Relaxed point defects in Ge2TeSe (Pm)

Each is one defect in a periodic cell, named by the atoms that it adds and removes. Nearby atoms may have rearranged, and its site needn't be the most stable one. Unless it was free, the lattice is the bulk crystal's, which may come from another functional.

One interstitial H atom (Ge24HSe12Te12, charge +1), loosely relaxed in r2SCAN+rVV10:
49
Lattice="4.7294 -8.0892 -5.8856 4.7294 8.0892 -5.8856 3.3687 0 11.7906" pbc="T T T"
Te 8.91 -0.066 -8.698
Ge 8.974 0.035 -5.862
H 5.461 -5.308 -5.763
Se 6.296 -1.957 -5.674
Se 6.46 2.002 -5.7
Se 6.437 5.954 -5.697
Ge 6.509 -6.113 -3.07
Ge 6.46 -2.007 -3.077
Ge 6.517 2.008 -3.113
Ge 6.482 6.036 -3.09
Te 4.187 -4.114 -2.841
Te 8.425 -4.09 -2.796
Te 8.448 -0.071 -2.809
Te 4.161 -0.047 -2.811
Te 4.18 3.977 -2.814
Te 8.473 3.976 -2.829
Ge 4.267 -3.989 -0.017
Ge 8.514 -3.91 0.042
Ge 4.351 -0.004 -0.003
Ge 8.504 0.099 0.042
Ge 8.548 4.046 0.014
Ge 4.252 4.078 0.015
Se 6.012 -2.082 0.137
Se 6.019 -6.163 0.193
Se 10.262 -2.049 0.228
Se 1.822 1.693 0.222
Se 6.018 1.955 0.175
Se 10.242 1.978 0.213
Se 5.955 5.987 0.19
Ge 6.033 -2.021 2.733
Ge 6.022 -6.088 2.797
Ge 10.312 -2.035 2.79
Ge 6.033 2.005 2.766
Ge 10.306 2.01 2.798
Ge 6.026 6.03 2.76
Te 7.945 -4.068 3.111
Te 3.707 -0.06 3.116
Te 7.985 -0.052 3.079
Te 8.004 3.974 3.076
Ge 7.745 -3.568 5.928
Ge 3.671 0.239 5.92
Ge 8.051 0.169 5.939
Ge 8.06 4.066 5.923
Ge 8.058 7.942 5.903
Se 5.574 -2.097 6.041
Se 5.449 2.035 6.109
Ge 5.581 -2.034 8.654
Ge 5.564 2.03 8.694
Te 3.277 -0.092 8.959

One interstitial H atom (Ge24HSe12Te12, charge -1), loosely relaxed in r2SCAN+rVV10:
49
Lattice="4.7294 -8.0892 -5.8856 4.7294 8.0892 -5.8856 3.3687 0 11.7906" pbc="T T T"
Te 8.876 -0.127 -8.815
Ge 4.854 7.866 -6.028
Ge 8.82 0.049 -5.921
Se 6.533 1.799 -5.771
Se 6.324 -2.091 -5.693
Ge 6.543 -6.107 -3.254
Ge 6.492 1.932 -3.236
Ge 6.457 -2.048 -3.115
Ge 6.547 6.023 -3.104
Te 4.159 4.003 -2.903
Te 4.2 -4.197 -2.828
Te 8.429 -4.075 -2.8
Te 4.173 -0.053 -2.829
Te 8.431 -0.106 -2.828
Te 8.473 3.917 -2.836
Ge 4.236 -4.108 0.02
Ge 4.037 0.312 0.032
Ge 8.526 4.045 0.018
Ge 4.177 4.116 -0.04
Ge 8.128 -3.937 0.057
Ge 8.332 0.092 0.089
Se 1.918 1.95 0.109
Se 5.979 5.972 0.13
Se 5.919 -6.223 0.184
Se 5.977 -2.258 0.152
Se 1.984 -2.052 0.167
Se 10.175 1.884 0.201
Se 5.892 2.068 0.201
Se 9.803 -2.089 0.333
Ge 6.081 6.023 2.644
Ge 6 -2.114 2.713
Ge 6.01 -6.177 2.759
Ge 10.294 1.934 2.77
Ge 6 2.05 2.803
Ge 10.177 -2.059 2.858
Te 3.785 -0.094 3.027
Te 8.032 3.984 3.026
Te 7.954 -4.17 3.122
Te 7.931 -0.069 3.067
H 7.448 6.248 5.292
Ge 7.94 4.667 5.759
Ge 7.945 -3.9 5.935
Ge 3.857 0.054 5.87
Ge 8.061 0.098 5.93
Se 5.533 1.907 5.986
Se 5.624 -2.202 6.055
Ge 5.602 2.007 8.533
Ge 5.637 -2.083 8.644
Te 3.366 -0.099 8.818

One interstitial H atom (Ge24HSe12Te12, atomic moments summing to 0.7 μB), loosely relaxed in r2SCAN+rVV10:
49
Lattice="4.7294 -8.0892 -5.8856 4.7294 8.0892 -5.8856 3.3687 0 11.7906" pbc="T T T"
Te 8.878 -0.031 -8.71
Ge 4.771 0.074 -5.922
Ge 8.903 0.178 -5.826
Se 6.499 1.926 -5.768
Ge 4.644 4.202 -5.769
Se 6.407 -2.034 -5.707
Se 6.365 -6.04 -5.643
Ge 6.55 2.026 -3.166
Ge 6.419 -6.041 -3.081
Ge 6.463 -1.984 -3.101
Ge 6.482 6.146 -3.095
Te 4.158 -0.06 -2.923
Te 8.521 -0.07 -2.861
Te 4.131 -4.086 -2.845
Te 8.454 4.043 -2.816
Te 8.325 -4.061 -2.719
Te 4.277 3.951 -2.674
Se 6.444 1.426 -0.222
Ge 4.427 -0.097 -0.108
Ge 4.187 -4.045 0.035
Ge 8.562 0.079 0.014
Ge 8.481 4.191 0.036
Ge 8.627 -4.008 0.133
Se 5.97 -2.203 0.144
Se 5.922 -6.038 0.22
Se 10.487 -2.293 0.243
Se 1.626 -1.965 0.242
Se 10.175 2.088 0.206
Ge 4.275 4.389 0.287
Se 5.958 6.248 0.263
H 5.512 3.453 1.024
Ge 6.06 2.156 2.269
Ge 6.049 -2.019 2.748
Ge 6.01 -6.007 2.802
Ge 10.365 -2.046 2.786
Ge 10.231 2.064 2.801
Ge 6.048 6.188 2.818
Te 8.02 -0.068 3.018
Te 3.737 0.032 3.037
Te 7.978 -4.064 3.08
Te 7.998 4.003 3.122
Ge 3.79 0.084 5.891
Ge 8.006 -7.938 5.985
Ge 8.041 -3.958 5.962
Se 5.489 -2.021 6.056
Se 5.543 1.973 6.121
Ge 5.538 -2.01 8.645
Ge 5.62 2.036 8.689
Te 3.273 0.024 8.974

One interstitial B atom (BGe24Se12Te12, charge +3), loosely relaxed in r2SCAN+rVV10:
49
Lattice="4.7294 -8.0892 -5.8856 4.7294 8.0892 -5.8856 3.3687 0 11.7906" pbc="T T T"
Te 8.892 -0.013 -8.708
Ge 6.967 -2.069 -8.488
Ge 4.792 0.042 -5.882
Ge 4.772 -4.073 -5.827
Se 6.607 -2.203 -5.764
Ge 8.795 0.338 -5.82
Se 6.502 1.894 -5.746
Ge 10.67 -1.462 -3.39
Ge 6.488 2.078 -3.214
Ge 6.467 6.101 -3.169
Ge 6.426 -6.234 -3.055
Ge 6.635 -2.103 -3.064
Te 4.203 -4.101 -2.897
Te 4.261 -0.144 -2.892
Te 8.648 -4.173 -2.783
Te 8.443 -0.045 -2.847
Te 8.421 4.028 -2.844
Te 4.213 3.993 -2.736
Se 10.416 -2.391 -0.149
Ge 4.228 -3.942 0.027
Ge 4.342 -0.065 -0.037
Ge 8.402 4.193 0.029
Ge 8.628 -4.217 0.134
Ge 12.718 0.091 0.075
Ge 8.376 0.303 0.08
Se 6.104 1.828 0.119
Ge 4.224 4.169 0.148
Se 5.914 6.083 0.139
Se 5.886 -5.969 0.227
Se 6.025 -2.112 0.152
Se 1.62 -1.948 0.181
Se 10.168 2.07 0.202
Se 1.66 1.947 0.26
Ge 6.107 -2.084 2.734
Ge 6.03 1.82 2.664
Ge 6.034 -5.93 2.828
Ge 10.346 2.014 2.764
Te 8.085 -4.109 2.979
Te 3.717 -0.079 3.05
Te 8.088 -0.134 2.995
Te 7.76 3.935 3.263
B 5.815 5.027 3.772
Ge 3.839 -0.002 5.911
Ge 7.977 4.272 6.048
Se 5.46 -2.056 6.093
Se 5.653 1.838 6.115
Ge 5.595 -2.057 8.67
Ge 5.698 1.968 8.672
Te 3.277 0.064 8.929

One interstitial B atom (BGe24Se12Te12, charge +1), loosely relaxed in r2SCAN+rVV10:
49
Lattice="4.7294 -8.0892 -5.8856 4.7294 8.0892 -5.8856 3.3687 0 11.7906" pbc="T T T"
Te 8.994 -0.054 -8.694
Ge 4.696 -3.934 -5.812
Ge 4.769 0.097 -5.816
Ge 8.792 0.208 -5.828
Se 6.608 1.861 -5.765
Se 6.408 -2.077 -5.666
Ge 6.499 2.069 -3.271
Ge 6.479 6.035 -3.157
Ge 6.475 -6.219 -3.149
Ge 6.449 -2.044 -3.1
Te 4.262 4.027 -2.884
Te 8.526 3.978 -2.909
Te 4.326 -4.129 -2.825
Te 8.51 -0.094 -2.788
Te 4.304 -0.037 -2.793
Te 8.469 -4.056 -2.705
Ge 4.178 4.016 -0.084
Ge 0.09 0.108 0.002
Ge 8.632 4.164 0.022
Ge 4.307 -4 0.079
Ge 4.169 0.108 0.087
Ge 8.408 0.198 0.137
Se 5.933 -6.105 0.242
Ge 8.3 -3.889 0.199
Se 6.098 -2.158 0.193
Se 1.668 -1.948 0.19
Se 1.854 1.921 0.215
Se 5.918 1.967 0.225
Se 10.238 2.013 0.201
Se 5.887 5.911 0.226
Se 9.967 -1.964 0.466
Ge 5.475 5.944 2.607
Ge 5.955 -6.13 2.817
Ge 6.096 -2.047 2.771
Ge 10.446 1.993 2.774
Ge 5.993 2.057 2.798
Te 8.219 3.987 2.869
Ge 10.194 -2 2.984
Te 8.047 -4.173 3.143
Te 3.853 -0.066 3.072
Te 8.04 0.017 3.111
B 7.243 5.9 3.651
Ge 7.542 4.886 5.527
Se 5.764 -2.11 6.031
Ge 3.919 -0.002 5.952
Se 5.564 1.908 6.109
Ge 5.783 -2.069 8.606
Ge 5.711 2.005 8.631
Te 3.398 -0.175 9.012

One interstitial B atom (BGe24Se12Te12, charge +2, atomic moments summing to 0.5 μB), loosely relaxed in r2SCAN+rVV10:
49
Lattice="4.7294 -8.0892 -5.8856 4.7294 8.0892 -5.8856 3.3687 0 11.7906" pbc="T T T"
Te 8.885 -0.013 -8.737
Ge 4.705 0.095 -5.853
Ge 8.795 0.256 -5.863
Ge 4.762 -4.086 -5.798
Se 6.565 -2.212 -5.752
Se 6.425 1.945 -5.726
Ge 4.638 4.214 -5.749
Ge 10.656 -1.445 -3.367
Ge 6.439 2.09 -3.186
Ge 6.563 -2.093 -3.148
Ge 6.48 6.089 -3.133
Ge 6.455 -6.223 -3.033
Te 4.202 -4.125 -2.859
Te 8.628 -4.173 -2.817
Te 4.261 -0.16 -2.839
Te 8.43 -0.041 -2.836
Te 4.204 4.009 -2.782
Te 8.416 4.005 -2.825
Se 10.37 -2.405 -0.137
Ge 4.22 -3.981 0.048
Ge 4.352 -0.097 -0.004
Ge 8.593 -4.217 0.129
Ge 12.724 0.047 0.078
Ge 8.351 0.234 0.077
Se 6.135 1.748 0.099
Ge 8.414 4.153 0.054
Ge 4.063 4.282 0.119
Se 5.825 6.136 0.128
Se 5.877 -6.045 0.226
Se 6.016 -2.152 0.188
Se 1.644 -1.998 0.2
Se 10.122 2.06 0.22
Se 1.653 1.913 0.276
Ge 6.03 1.82 2.635
Ge 6.042 -5.946 2.802
Ge 6.1 -2.091 2.766
Ge 10.309 -2.054 2.78
Ge 10.329 2.003 2.779
Te 8.105 -4.107 3.018
Te 3.756 -0.094 3.068
Te 8.063 -0.124 3.073
Te 7.767 3.93 3.242
B 5.812 4.994 3.731
Ge 3.843 -0.041 5.922
Se 5.491 -2.09 6.096
Se 5.64 1.815 6.137
Ge 5.599 -2.071 8.676
Ge 5.704 1.962 8.71
Te 3.303 0.047 8.943

One interstitial O atom (Ge24OSe12Te12, charge -2), loosely relaxed in r2SCAN+rVV10:
49
Lattice="4.7294 -8.0892 -5.8856 4.7294 8.0892 -5.8856 3.3687 0 11.7906" pbc="T T T"
Te 8.885 -0.17 -8.894
Ge 8.997 -0.116 -6.01
Ge 4.923 7.777 -6.015
Ge 4.926 4.389 -5.95
Se 6.271 -2.066 -5.781
Se 6.54 1.802 -5.732
Ge 6.538 -6.055 -3.354
Ge 6.403 -2.05 -3.214
Ge 6.523 1.909 -3.211
Te 4.133 4.036 -2.999
Te 4.191 -4.2 -2.852
Te 8.376 -4.043 -2.886
Te 8.408 -0.128 -2.836
Te 4.171 -0.038 -2.844
Te 8.49 3.902 -2.81
Ge 6.546 6.017 -2.805
Ge 4.256 4.23 -0.067
Se 6.134 6 -0.083
Ge 4.12 -4.103 -0.016
Ge 7.97 -3.917 -0.002
Ge 3.992 0.4 0.017
Se 1.995 2.05 -0.017
Se 5.964 -6.299 0.086
Se 5.903 -2.286 0.083
Ge 8.208 0.157 0.061
Ge 8.449 4.074 0.056
Se 2.156 -2.1 0.202
Se 10.127 1.854 0.195
Se 5.89 2.157 0.21
Se 9.55 -2.046 0.361
Ge 5.975 -6.249 2.648
Ge 5.918 -2.11 2.654
Ge 10.292 1.889 2.744
Ge 5.979 2.114 2.831
Ge 10.129 -2.052 2.87
Te 3.793 -0.057 3.003
Te 8.093 3.916 2.994
Te 7.888 -4.19 3.077
Te 7.854 -0.035 3.072
Ge 6.349 6.018 3.727
O 7.436 6.09 5.309
Ge 7.916 -3.87 5.871
Ge 3.878 0.088 5.856
Ge 7.96 0.2 5.93
Se 5.605 -2.18 6.03
Se 5.599 1.932 5.985
Ge 5.618 -2.059 8.631
Ge 5.601 2.047 8.61
Te 3.384 -0.07 8.771

One interstitial O atom (Ge24OSe12Te12), loosely relaxed in r2SCAN+rVV10:
49
Lattice="4.7294 -8.0892 -5.8856 4.7294 8.0892 -5.8856 3.3687 0 11.7906" pbc="T T T"
Te 8.799 -0.063 -8.607
Ge 4.979 -3.909 -5.98
Ge 9.017 0.137 -5.81
Se 6.454 5.898 -5.763
Se 6.439 -1.853 -5.694
Se 6.419 2.001 -5.682
O 5.579 -7.037 -5.462
Ge 6.182 -6.364 -3.783
Ge 6.537 6.05 -3.18
Ge 6.493 -2.01 -3.126
Ge 6.466 2.06 -3.113
Te 8.518 -4.049 -2.915
Te 4.305 4.072 -2.856
Te 4.18 -4.068 -2.843
Te 4.172 -0.005 -2.832
Te 8.424 -0.007 -2.778
Te 8.466 4.027 -2.833
Ge 8.602 -4.093 -0.09
Se 2.442 2.756 -0.138
Ge 4.198 -3.938 -0.022
Ge 8.47 0.11 0.03
Ge 4.203 0.081 0.057
Ge 8.498 4.095 0.083
Se 5.969 -6.027 0.179
Se 10.228 -2.123 0.166
Se 5.881 -1.971 0.216
Se 6.034 1.958 0.243
Se 10.185 2.007 0.226
Ge 4.495 4.08 0.207
Se 6.174 6.282 0.177
Ge 6.005 -6.03 2.75
Ge 10.287 -2.087 2.717
Ge 5.956 -1.954 2.776
Ge 10.272 2.033 2.804
Ge 6.08 6.082 2.777
Ge 6.048 2.011 2.879
Te 7.94 -4.043 2.99
Te 3.669 0.013 3.014
Te 8.015 -0.014 3.093
Te 7.996 4.006 3.061
Ge 7.901 7.736 5.86
Ge 3.735 -0.018 6.005
Ge 8.029 0.116 5.951
Se 5.559 2.029 6.035
Ge 8.04 4.011 5.974
Se 5.467 -2.045 6.13
Ge 5.577 -2.029 8.713
Ge 5.665 2.098 8.743
Te 3.332 0.011 8.943

One interstitial F atom (FGe24Se12Te12, charge -1), loosely relaxed in r2SCAN+rVV10:
49
Lattice="4.7294 -8.0892 -5.8856 4.7294 8.0892 -5.8856 3.3687 0 11.7906" pbc="T T T"
Te 8.899 -0.079 -8.717
Ge 4.716 -4 -5.834
Ge 8.756 0.034 -5.805
Se 6.448 -2.136 -5.675
Se 6.331 2.093 -5.613
Se 6.427 5.972 -5.649
Ge 6.523 -6.207 -3.218
Ge 6.467 -2.064 -3.108
Ge 6.529 6.049 -3.086
Ge 6.476 2.087 -3.008
Te 4.253 -4.175 -2.76
Te 8.406 -4.147 -2.753
Te 4.256 -0.08 -2.8
Te 8.4 -0.033 -2.784
Te 4.152 4.034 -2.781
Te 8.504 4.004 -2.803
Ge 0.035 -0.05 -0.021
Ge 8.777 4.345 0.048
Ge 4.259 -4.001 0.105
Ge 8.34 -3.802 0.098
Ge 4.198 0.163 0.066
Ge 8.447 0.173 0.093
Se 1.885 1.69 0.127
Ge 3.839 4.224 0.102
Se 6.12 -2.224 0.185
Se 10.109 -2.01 0.243
Se 10.274 1.942 0.226
Se 5.928 1.992 0.177
Se 5.815 -6.154 0.259
Se 5.556 6.017 0.279
Ge 6.032 2.039 2.719
Ge 6.01 -6.124 2.844
Ge 6.109 -2.062 2.782
Ge 10.257 -2.003 2.804
Ge 10.336 1.987 2.779
Ge 5.922 6.049 2.819
Te 7.98 4.014 3.034
Te 8.046 -4.173 3.102
Te 3.793 -0.07 3.076
Te 8.001 -0.031 3.11
F 3.53 -1.581 5.902
Ge 3.585 0.394 5.917
Ge 7.989 4.108 5.947
Se 6.154 -2.351 6.01
Ge 7.885 0.297 5.995
Se 5.746 1.934 6.072
Ge 5.758 -2.104 8.57
Ge 5.65 2.001 8.628
Te 3.272 -0.111 8.861

One interstitial F atom (FGe24Se12Te12, charge +1), loosely relaxed in r2SCAN+rVV10:
49
Lattice="4.7294 -8.0892 -5.8856 4.7294 8.0892 -5.8856 3.3687 0 11.7906" pbc="T T T"
Te 8.965 0.033 -8.814
Ge 8.899 0.117 -5.821
Se 6.468 1.951 -5.793
Se 6.416 5.935 -5.818
Se 6.391 -1.891 -5.665
Ge 4.964 -3.955 -5.575
Se 7.047 -5.36 -4.807
Te 8.563 -3.877 -3.161
Ge 6.485 2.045 -3.175
Ge 6.463 6.08 -3.237
Ge 6.493 -1.9 -3.105
Te 4.226 4.02 -2.978
Te 8.461 0.001 -2.851
Te 4.132 -4.071 -2.82
Te 4.172 -0.015 -2.84
Te 8.421 4.036 -2.829
Ge 6.292 -6.233 -2.559
F 1.113 1.091 -0.299
Ge 4.519 4.178 -0.148
Ge 4.248 0.064 0.012
Ge 8.453 0.126 0.029
Se 6.081 1.939 0.05
Ge 8.515 4.151 0.04
Ge 4.157 -3.94 0.108
Se 6.183 6.148 0.075
Ge 8.432 -4.089 0.158
Se 10.145 -2.131 0.18
Se 5.886 -2.02 0.17
Se 10.2 1.991 0.157
Se 5.815 -6.042 0.369
Ge 6.114 6.081 2.599
Ge 10.262 -2.081 2.684
Ge 6.029 2.02 2.66
Ge 10.284 2.027 2.723
Ge 6.033 -2.017 2.754
Ge 5.983 -6.027 2.923
Te 8.021 -4.076 3.016
Te 7.994 -0.039 3.029
Te 8.006 3.998 3.005
Te 3.708 -0.031 3.1
Ge 7.914 7.831 5.769
Ge 3.829 -0.043 5.906
Ge 8.038 0.088 5.913
Ge 8.084 4.005 5.868
Se 5.561 -2.043 6.036
Se 5.499 2.012 6.102
Ge 5.585 -1.995 8.644
Ge 5.583 2.024 8.634
Te 3.267 -0.042 8.871

One interstitial Zn atom (Ge24Se12Te12Zn, charge +2), loosely relaxed in r2SCAN+rVV10:
49
Lattice="4.7294 -8.0892 -5.8856 4.7294 8.0892 -5.8856 3.3687 0 11.7906" pbc="T T T"
Te 8.904 -0.026 -8.721
Ge 4.785 -0.024 -5.931
Ge 4.801 3.791 -5.922
Ge 8.939 0.213 -5.809
Se 6.591 1.811 -5.792
Se 6.46 5.725 -5.836
Se 6.472 -2.05 -5.73
Se 6.269 -5.91 -5.584
Ge 6.448 6.054 -3.245
Ge 6.539 -2.03 -3.128
Ge 6.542 1.984 -3.145
Ge 6.518 -5.979 -3.007
Te 4.145 -4.055 -2.875
Te 8.519 -4.108 -2.901
Te 4.198 -0.086 -2.928
Te 8.509 -0.092 -2.885
Te 4.205 3.938 -2.918
Te 8.409 4.003 -2.851
Ge 4.293 0.005 -0.08
Ge 4.313 3.998 -0.091
Ge 8.546 -4.102 -0.03
Ge 4.258 -3.921 -0.022
Ge 8.535 0.088 0.027
Ge 8.348 4.331 -0.036
Se 6.044 5.901 -0.02
Se 5.998 -2.03 0.109
Se 6.047 1.897 0.054
Se 5.925 -6.038 0.217
Se 10.229 -2.084 0.196
Se 10.269 2.018 0.216
Ge 6.007 6.036 2.531
Ge 6.054 -2.035 2.72
Ge 6.039 1.954 2.655
Ge 6.005 -6.007 2.791
Ge 10.329 -2.053 2.797
Ge 10.252 2.127 2.847
Te 8.006 -4.099 3.006
Te 3.676 -0.051 2.959
Te 8.031 -0.103 2.977
Te 7.995 3.942 3.016
Zn 7.716 6.705 5.191
Ge 3.797 0.063 5.78
Ge 8.014 -3.812 5.934
Se 5.446 -1.989 5.957
Se 5.534 1.966 6.021
Ge 7.697 -7.351 6.359
Ge 5.569 -1.996 8.569
Ge 5.595 1.972 8.596
Te 3.19 -0.081 8.798

One interstitial Zn atom (Ge24Se12Te12Zn), relaxed in r2SCAN+rVV10:
49
Lattice="4.7294 -8.0892 -5.8856 4.7294 8.0892 -5.8856 3.3687 0 11.7906" pbc="T T T"
Te 8.907 -0.012 -8.71
Ge 8.833 0.084 -5.858
Ge 4.738 8.019 -5.879
Se 6.474 -1.985 -5.66
Se 6.546 2.117 -5.737
Ge 6.479 -6.15 -3.183
Ge 6.54 2.089 -3.198
Ge 6.487 -1.98 -3.101
Ge 6.461 6.038 -3.1
Te 4.253 -4.103 -2.794
Te 8.429 -4.065 -2.767
Te 4.228 0.013 -2.755
Te 8.479 0.005 -2.806
Te 4.175 4.017 -2.806
Te 8.517 4.021 -2.827
Ge 8.218 3.595 -0.08
Ge 4.272 -4.02 0.027
Ge 4.022 4.011 0.023
Ge 8.335 -3.794 0.083
Ge 8.512 0.048 0.062
Ge 3.991 0.136 0.062
Se 6.014 -6.191 0.233
Se 6.095 -2.162 0.171
Se 1.744 -2.085 0.202
Se 1.81 1.749 0.165
Se 5.832 2.018 0.232
Se 10.262 2.014 0.218
Se 10.172 -1.998 0.263
Se 5.686 5.997 0.279
Ge 6.116 -2.043 2.745
Ge 6.087 -6.111 2.836
Ge 10.273 -2.002 2.839
Ge 5.957 2.051 2.813
Ge 10.288 2.07 2.826
Ge 5.887 6.026 2.852
Te 8.049 -4.089 3.125
Te 3.731 -0.042 3.149
Te 7.997 -0.005 3.078
Te 7.966 4.011 3.078
Ge 7.925 0.047 5.915
Ge 3.62 0.443 5.874
Ge 8.104 4.013 5.88
Ge 7.996 -3.787 5.954
Se 6.175 -1.993 5.975
Se 5.594 1.985 6.096
Zn 3.582 -2.061 6.373
Ge 5.786 -2.005 8.55
Ge 5.586 2.015 8.651
Te 3.317 -0.078 8.982

One interstitial Zn atom (Ge24Se12Te12Zn, charge +1, atomic moments summing to 0.5 μB), loosely relaxed in r2SCAN+rVV10:
49
Lattice="4.7294 -8.0892 -5.8856 4.7294 8.0892 -5.8856 3.3687 0 11.7906" pbc="T T T"
Te 8.873 -0.039 -8.718
Ge 4.718 -3.884 -5.864
Ge 4.755 -0.017 -5.905
Ge 4.788 3.819 -5.929
Ge 8.965 0.188 -5.83
Se 6.558 1.826 -5.767
Se 6.464 5.732 -5.847
Se 6.495 -5.862 -5.662
Se 6.47 -2.037 -5.727
Ge 4.335 -7.196 -5.379
Ge 6.457 6.049 -3.253
Ge 6.579 -5.98 -3.08
Ge 6.538 -2.034 -3.141
Ge 6.533 1.992 -3.138
Te 4.147 -4.086 -2.899
Te 8.554 -4.091 -2.897
Te 4.201 -0.078 -2.934
Te 8.514 -0.083 -2.891
Te 4.216 3.944 -2.922
Te 8.424 4.01 -2.862
Ge 4.23 -0.004 -0.053
Ge 4.266 3.954 -0.078
Ge 8.537 -4.147 -0.038
Ge 4.218 -3.947 -0.031
Ge 8.465 0.046 0.03
Ge 8.311 4.355 -0.011
Se 6.06 5.937 0.003
Se 5.94 -2.048 0.132
Se 5.992 1.886 0.098
Se 5.947 -6.058 0.195
Se 10.241 -2.082 0.158
Se 10.149 1.969 0.187
Ge 6.044 6.065 2.539
Ge 10.31 -2.066 2.747
Ge 6.05 -2.046 2.724
Ge 6.044 1.954 2.691
Ge 6.029 -6.033 2.76
Ge 10.213 2.093 2.788
Te 3.713 -0.053 2.944
Te 8.015 -4.098 3.013
Te 8.03 -0.098 2.991
Te 8.001 3.946 2.99
Zn 7.72 6.859 5.303
Ge 3.76 0.017 5.805
Se 5.457 -2.016 5.978
Se 5.521 1.942 6.022
Ge 5.583 -2.011 8.582
Ge 5.607 1.983 8.615
Te 3.24 -0.064 8.813

One interstitial Co atom (CoGe24Se12Te12, charge +3, atomic moments summing to 1.9 μB), loosely relaxed in r2SCAN+rVV10:
49
Lattice="4.7294 -8.0892 -5.8856 4.7294 8.0892 -5.8856 3.3687 0 11.7906" pbc="T T T"
Te 8.96 -0.032 -8.715
Ge 4.857 0.008 -5.925
Ge 8.881 0.252 -5.858
Se 6.681 1.826 -5.751
Se 6.362 5.937 -5.799
Se 6.387 -6.06 -5.695
Se 6.483 -2.114 -5.745
Ge 6.427 6.007 -3.255
Ge 6.461 -6.122 -3.17
Ge 6.47 -2.086 -3.179
Ge 6.559 1.98 -3.209
Te 4.223 -4.078 -2.853
Te 4.228 -0.053 -2.891
Te 8.509 -4.098 -2.833
Te 8.522 -0.105 -2.848
Te 4.238 3.96 -2.82
Te 8.475 4.038 -2.825
Ge 8.486 -4.124 0.023
Ge 4.229 -3.896 -0.017
Ge 4.305 0.016 -0.033
Ge 8.57 0.092 0.027
Ge 4.305 3.998 -0.012
Ge 8.419 4.258 0.027
Se 10.374 1.883 0.143
Se 5.923 -6.016 0.213
Se 6.01 -2.042 0.178
Se 6.023 1.921 0.199
Se 6.056 5.879 0.231
Se 10.182 -2.108 0.294
Ge 6.077 -2.037 2.736
Ge 10.378 1.968 2.699
Ge 5.786 6.015 2.695
Ge 5.988 -6.055 2.767
Ge 6.044 1.938 2.757
Ge 10.362 -2.074 2.871
Te 3.718 -0.072 3.02
Te 8.092 -0.054 3.035
Te 8.016 -4.099 3.065
Te 8.06 3.955 3.105
Co 7.218 6.071 4.638
Ge 7.873 -7.803 5.886
Ge 8.074 -3.974 5.904
Ge 3.753 0.031 5.887
Ge 8.072 4.038 5.896
Se 5.488 -2.015 6.06
Se 5.486 1.945 6.085
Ge 5.629 -2.063 8.62
Ge 5.589 1.964 8.642
Te 3.273 0.008 8.958

One interstitial Co atom (CoGe24Se12Te12, charge +1, atomic moments summing to 1.8 μB), relaxed in r2SCAN+rVV10:
49
Lattice="4.7294 -8.0892 -5.8856 4.7294 8.0892 -5.8856 3.3687 0 11.7906" pbc="T T T"
Te 8.865 -0.013 -8.711
Ge 4.801 0.026 -5.89
Ge 8.711 0.35 -5.825
Se 6.564 1.869 -5.795
Se 6.392 -6.055 -5.67
Se 6.415 -2.088 -5.673
Se 6.322 6.151 -5.629
Ge 6.477 -6.065 -3.111
Ge 6.493 -2.04 -3.075
Ge 6.517 2.013 -3.137
Ge 6.441 6.173 -3.051
Te 8.43 4.034 -2.858
Te 4.153 -4.079 -2.847
Te 8.465 -4.123 -2.845
Te 4.154 -0.087 -2.849
Te 8.455 -0.07 -2.829
Te 4.223 3.943 -2.802
Se 6.258 1.67 -0.099
Ge 8.614 4.079 -0.135
Ge 8.582 -4.03 0.034
Ge 4.207 -3.92 -0.009
Ge 4.265 -0.014 -0.007
Ge 8.482 0.174 0.001
Ge 4.217 4.263 0.033
Se 5.847 -5.989 0.224
Se 10.399 -2.217 0.213
Se 5.954 -2.06 0.167
Se 10.203 2.059 0.155
Se 5.931 6.036 0.284
Co 6.537 3.709 0.932
Ge 5.991 -6.021 2.803
Ge 6.043 -2.003 2.765
Ge 10.358 -2.048 2.775
Ge 6.127 1.975 2.817
Ge 10.268 2.077 2.792
Ge 5.975 6.135 2.834
Te 7.985 -4.093 3.034
Te 8.056 -0.088 3.043
Te 3.722 -0.023 3.054
Te 7.978 3.983 3.215
Ge 8.028 -7.925 5.948
Ge 8.04 -3.969 5.925
Ge 3.713 0.044 5.906
Se 5.463 -2.08 6.053
Se 5.47 1.93 6.094
Ge 7.874 4.361 6.075
Ge 5.532 -2.04 8.663
Ge 5.551 1.996 8.666
Te 3.244 -0.02 8.942

One interstitial Co atom (CoGe24Se12Te12, charge -1), loosely relaxed in r2SCAN+rVV10:
49
Lattice="4.7294 -8.0892 -5.8856 4.7294 8.0892 -5.8856 3.3687 0 11.7906" pbc="T T T"
Te 8.869 -0.065 -8.724
Ge 4.79 0.005 -5.938
Se 6.605 1.811 -5.86
Ge 8.726 0.304 -5.819
Se 6.313 -6.069 -5.666
Se 6.372 -2.097 -5.666
Se 6.292 6.157 -5.62
Ge 6.396 -6.085 -3.105
Ge 6.429 -1.995 -3.065
Ge 6.538 2.012 -3.119
Ge 6.432 6.168 -3.01
Te 8.466 -0.103 -2.871
Te 4.135 -0.029 -2.862
Te 8.447 4.012 -2.872
Te 4.141 -4.075 -2.839
Te 8.32 -4.075 -2.767
Te 4.187 3.923 -2.76
Se 6.401 1.759 -0.219
Ge 8.634 4.101 -0.103
Ge 4.197 -3.898 0.017
Ge 4.368 0.119 -0.024
Ge 8.49 0.185 -0.015
Ge 8.539 -4.018 0.097
Ge 12.685 0.144 0.068
Se 5.842 -5.995 0.24
Se 10.401 -2.257 0.235
Se 5.953 -2.022 0.171
Se 10.228 2.033 0.168
Ge 4.418 4.052 0.206
Se 5.98 5.952 0.172
Co 6.694 3.732 0.953
Ge 6.062 2.202 2.675
Ge 6.019 5.922 2.694
Ge 5.991 -6.044 2.827
Ge 10.31 -2.056 2.805
Ge 6.041 -1.958 2.781
Ge 10.275 2.055 2.82
Te 3.701 -0.014 3.035
Te 8.023 -0.045 2.987
Te 7.956 -4.076 3.072
Te 8.045 3.951 3.2
Ge 7.996 -3.966 5.945
Ge 3.726 0.065 5.92
Se 5.522 -1.998 6.05
Se 5.438 1.975 6.098
Ge 7.866 4.333 6.132
Ge 5.548 -1.992 8.655
Ge 5.513 2.015 8.676
Te 3.204 -0.076 8.931
